Relaxed crystal structures

TaTe2Br6 (P-1), relaxed in r2SCAN+rVV10:
{"group": "P-1", "cell": {"a": 11.737, "b": 11.689, "c": 6.275, "alpha": 102.73, "beta": 78.49, "gamma": 130.75}, "sites": [["Ta", "2i", 0.3472, 0.6791, 0.1687], ["Br", "2i", 0.5315, 0.7279, 0.3924], ["Br", "2i", 0.3071, 0.8394, 0.4458], ["Br", "2i", 0.1312, 0.4453, 0.3596], ["Br", "2i", 0.1839, 0.6519, 0.9301], ["Br", "2i", 0.3709, 0.5065, 0.8775], ["Br", "2i", 0.5732, 0.9052, 0.9676], ["Te", "2i", 0.1856, 0.1761, 0.1265], ["Te", "2i", 0.916, 0.1002, 0.0867]]}

Cs2AgTeBr6 (I4/mmm), relaxed in r2SCAN+rVV10:
{"group": "I4/mmm", "cell": {"a": 7.844, "c": 11.476}, "sites": [["Cs", "4d", 0, 0.5, 0.25], ["Ag", "2a", 0, 0, 0], ["Te", "2b", 0, 0, 0.5], ["Br", "4e", 0, 0, 0.2274], ["Br", "8h", 0.2544, 0.2544, 0]]}

Cs2NaTeBr6 (I4/mmm), relaxed in r2SCAN+rVV10:
{"group": "I4/mmm", "cell": {"a": 7.835, "c": 11.918}, "sites": [["Cs", "4d", 0, 0.5, 0.25], ["Na", "2a", 0, 0, 0], ["Te", "2b", 0, 0, 0.5], ["Br", "4e", 0, 0, 0.2336], ["Br", "8h", 0.2572, 0.2572, 0]]}

NbTe2Br6 (P-1), relaxed in r2SCAN+rVV10:
{"group": "P-1", "cell": {"a": 14.965, "b": 14.433, "c": 6.828, "alpha": 113.59, "beta": 81.6, "gamma": 150.84}, "sites": [["Nb", "2i", 0.3412, 0.6505, 0.055], ["Br", "2i", 0.4217, 0.5598, 0.1109], ["Br", "2i", 0.3311, 0.9477, 0.6033], ["Br", "2i", 0.1485, 0.5061, 0.2912], ["Br", "2i", 0.2384, 0.6974, 0.9383], ["Br", "2i", 0.0072, 0.2246, 0.6735], ["Br", "2i", 0.5255, 0.7638, 0.7767], ["Te", "2i", 0.1639, 0.1712, 0.3271], ["Te", "2i", 0.8857, 0.0149, 0.1077]]}

NbTe3Br6 (P-1), relaxed in r2SCAN+rVV10:
{"group": "P-1", "cell": {"a": 7.91, "b": 6.561, "c": 15.512, "alpha": 97.54, "beta": 81.76, "gamma": 126.61}, "sites": [["Nb", "2i", 0.8454, 0.1849, 0.6645], ["Br", "2i", -0.0627, 0.4482, 0.8155], ["Br", "2i", 0.1479, 0.5489, 0.5902], ["Br", "2i", 0.6067, 0.3109, 0.6581], ["Br", "2i", 0.7147, 0.8848, 0.5378], ["Br", "2i", 0.5123, -0.1883, 0.7644], ["Br", "2i", 0.0471, 0.0362, 0.7064], ["Te", "2i", 0.2069, 0.3782, -0.0479], ["Te", "2i", 0.2561, 0.9098, -0.0229], ["Te", "2i", 0.6845, 0.7057, 0.8951]]}

NbTe3Br6 (P1), relaxed in r2SCAN+rVV10:
{"group": "P1", "cell": {"a": 7.791, "b": 6.849, "c": 15.141, "alpha": 92.63, "beta": 84.48, "gamma": 122.68}, "sites": [["Nb", "1a", 0.35, 0.737, 0.673], ["Nb", "1a", 0.6835, 0.3498, 0.3451], ["Br", "1a", 0.4262, 0.9535, 0.82], ["Br", "1a", 0.5618, 0.1, 0.184], ["Br", "1a", 0.6893, 1.0022, 0.6011], ["Br", "1a", 0.3747, -0.0086, 0.4061], ["Br", "1a", 0.1887, 0.9363, 0.6295], ["Br", "1a", 0.881, 0.1545, 0.3473], ["Br", "1a", 0.2357, 0.4621, 0.5485], ["Br", "1a", 0.7899, 0.5571, 0.4825], ["Br", "1a", -0.009, 0.4278, 0.7599], ["Br", "1a", 0.9789, 0.6565, 0.2448], ["Br", "1a", 0.489, 0.5019, 0.7402], ["Br", "1a", 0.4696, 0.4989, 0.3074], ["Te", "1a", 0.1704, 0.3171, 0.9254], ["Te", "1a", 0.3214, 1.1609, 0.0448], ["Te", "1a", 0.8794, 0.922, 0.8395], ["Te", "1a", 0.8673, 0.616, 0.9514], ["Te", "1a", -0.0207, 0.1737, 0.1112], ["Te", "1a", 0.6545, 0.7151, 1.0803]]}

NbTe2Br6 (P-1), relaxed in r2SCAN+rVV10:
{"group": "P-1", "cell": {"a": 7.194, "b": 8.504, "c": 11.347, "alpha": 70.31, "beta": 89.55, "gamma": 70.04}, "sites": [["Nb", "2i", 0.7699, 0.377, 0.3048], ["Br", "2i", 0.8196, 0.1876, 0.526], ["Br", "2i", 0.7021, 0.5904, 0.06], ["Br", "2i", 0.8073, 0.6327, 0.3554], ["Br", "2i", 0.6995, 0.1541, 0.2312], ["Br", "2i", 0.396, 0.5234, 0.3108], ["Br", "2i", 0.1267, 0.2666, 0.2742], ["Te", "2i", 0.0299, 0.754, 0.0818], ["Te", "2i", 0.2436, 0.9583, 0.0946]]}

NbTe2IBr5 (P-1), relaxed in r2SCAN+rVV10:
{"group": "P-1", "cell": {"a": 15.374, "b": 14.876, "c": 6.808, "alpha": 112.88, "beta": 82.41, "gamma": 151.54}, "sites": [["Nb", "2i", 0.3493, 0.6658, 0.0542], ["I", "2i", 0.4489, 0.585, 0.134], ["Br", "2i", 0.324, 0.9347, 0.5907], ["Br", "2i", 0.1528, 0.5107, 0.2818], ["Br", "2i", 0.2353, 0.6946, 0.9264], ["Br", "2i", 0.0161, 0.2358, 0.6704], ["Br", "2i", 0.5335, 0.7822, 0.7876], ["Te", "2i", 0.1536, 0.1598, 0.3334], ["Te", "2i", 0.8991, 0.0285, 0.1021]]}

Ga3Te4I2Br9 (P1), relaxed in r2SCAN+rVV10:
{"group": "P1", "cell": {"a": 7.593, "b": 7.467, "c": 14.941, "alpha": 73.79, "beta": 113.57, "gamma": 118.9}, "sites": [["Te", "1a", 0.149, 0.32, 0.994], ["Te", "1a", 0.8638, 0.7349, 0.0046], ["Te", "1a", 0.7994, 0.0508, 0.8728], ["Te", "1a", 0.2086, 1.0053, 0.1241], ["I", "1a", 0.2381, 0.1011, 0.7484], ["I", "1a", 0.6828, 1.0105, 0.145], ["Ga", "1a", 0.133, 0.7445, 0.7205], ["Ga", "1a", 0.8401, 0.2874, 0.261], ["Ga", "1a", 0.3539, 0.8581, 0.5061], ["Br", "1a", 0.846, 0.5187, 0.7808], ["Br", "1a", 0.1574, 0.5326, 0.2275], ["Br", "1a", 0.4016, 0.6236, 0.7935], ["Br", "1a", 0.5983, 0.4417, 0.2062], ["Br", "1a", 0.0138, 0.6841, 0.553], ["Br", "1a", 0.8749, 0.1657, 0.4221], ["Br", "1a", 0.5899, 0.1196, 0.6044], ["Br", "1a", 0.4484, 0.6014, 0.523], ["Br", "1a", 0.202, -0.0158, 0.3488]]}

Mg2GeTeBr4 (P-3m1), relaxed in r2SCAN+rVV10:
{"group": "P-3m1", "cell": {"a": 3.894, "c": 33.306}, "sites": [["Ge", "2d", "1/3", "2/3", 0.0277], ["Te", "2c", 0, 0, 0.0733], ["Br", "2d", "1/3", "2/3", 0.1767], ["Mg", "2c", 0, 0, 0.221], ["Br", "2d", "1/3", "2/3", 0.7347], ["Br", "2d", "1/3", "2/3", 0.3627], ["Mg", "2c", 0, 0, 0.407], ["Br", "2d", "1/3", "2/3", 0.5487]]}

Mg2GeTeBr4 (P-3m1), relaxed in r2SCAN:
{"group": "P-3m1", "cell": {"a": 3.917, "c": 34.741}, "sites": [["Ge", "2d", "1/3", "2/3", 0.0272], ["Te", "2c", 0, 0, 0.0707], ["Br", "2d", "1/3", "2/3", 0.1782], ["Mg", "2c", 0, 0, 0.2206], ["Br", "2d", "1/3", "2/3", 0.7369], ["Br", "2d", "1/3", "2/3", 0.3644], ["Mg", "2c", 0, 0, 0.4069], ["Br", "2d", "1/3", "2/3", 0.5507]]}

Mg2GeTeBr4 (P3m1), relaxed in r2SCAN+rVV10:
{"group": "P3m1", "cell": {"a": 3.865, "c": 34.725}, "sites": [["Br", "1b", "1/3", "2/3", 0], ["Mg", "1a", 0, 0, 0.0429], ["Br", "1c", "2/3", "1/3", 0.0856], ["Br", "1b", "1/3", "2/3", 0.1791], ["Mg", "1a", 0, 0, 0.222], ["Br", "1c", "2/3", "1/3", 0.2647], ["Br", "1b", "1/3", "2/3", 0.3584], ["Mg", "1a", 0, 0, 0.4013], ["Br", "1c", "2/3", "1/3", 0.444], ["Br", "1b", "1/3", "2/3", 0.5375], ["Mg", "1a", 0, 0, 0.5804], ["Br", "1c", "2/3", "1/3", 0.6231], ["Te", "1a", 0, 0, 0.7238], ["Ge", "1b", "1/3", "2/3", 0.7685], ["Te", "1c", "2/3", "1/3", 0.8597], ["Ge", "1a", 0, 0, 0.9045]]}

Mg2GeTeBr4 (R-3m), relaxed in r2SCAN+rVV10:
{"group": "R-3m", "cell": {"a": 3.895, "c": 99.956}, "sites": [["Ge", "6c", 0, 0, 0.3425], ["Te", "6c", 0, 0, 0.0244], ["Br", "6c", 0, 0, 0.7256], ["Mg", "6c", 0, 0, 0.4071], ["Br", "6c", 0, 0, 0.0885], ["Br", "6c", 0, 0, 0.7876], ["Mg", "6c", 0, 0, 0.469], ["Br", "6c", 0, 0, 0.1504]]}
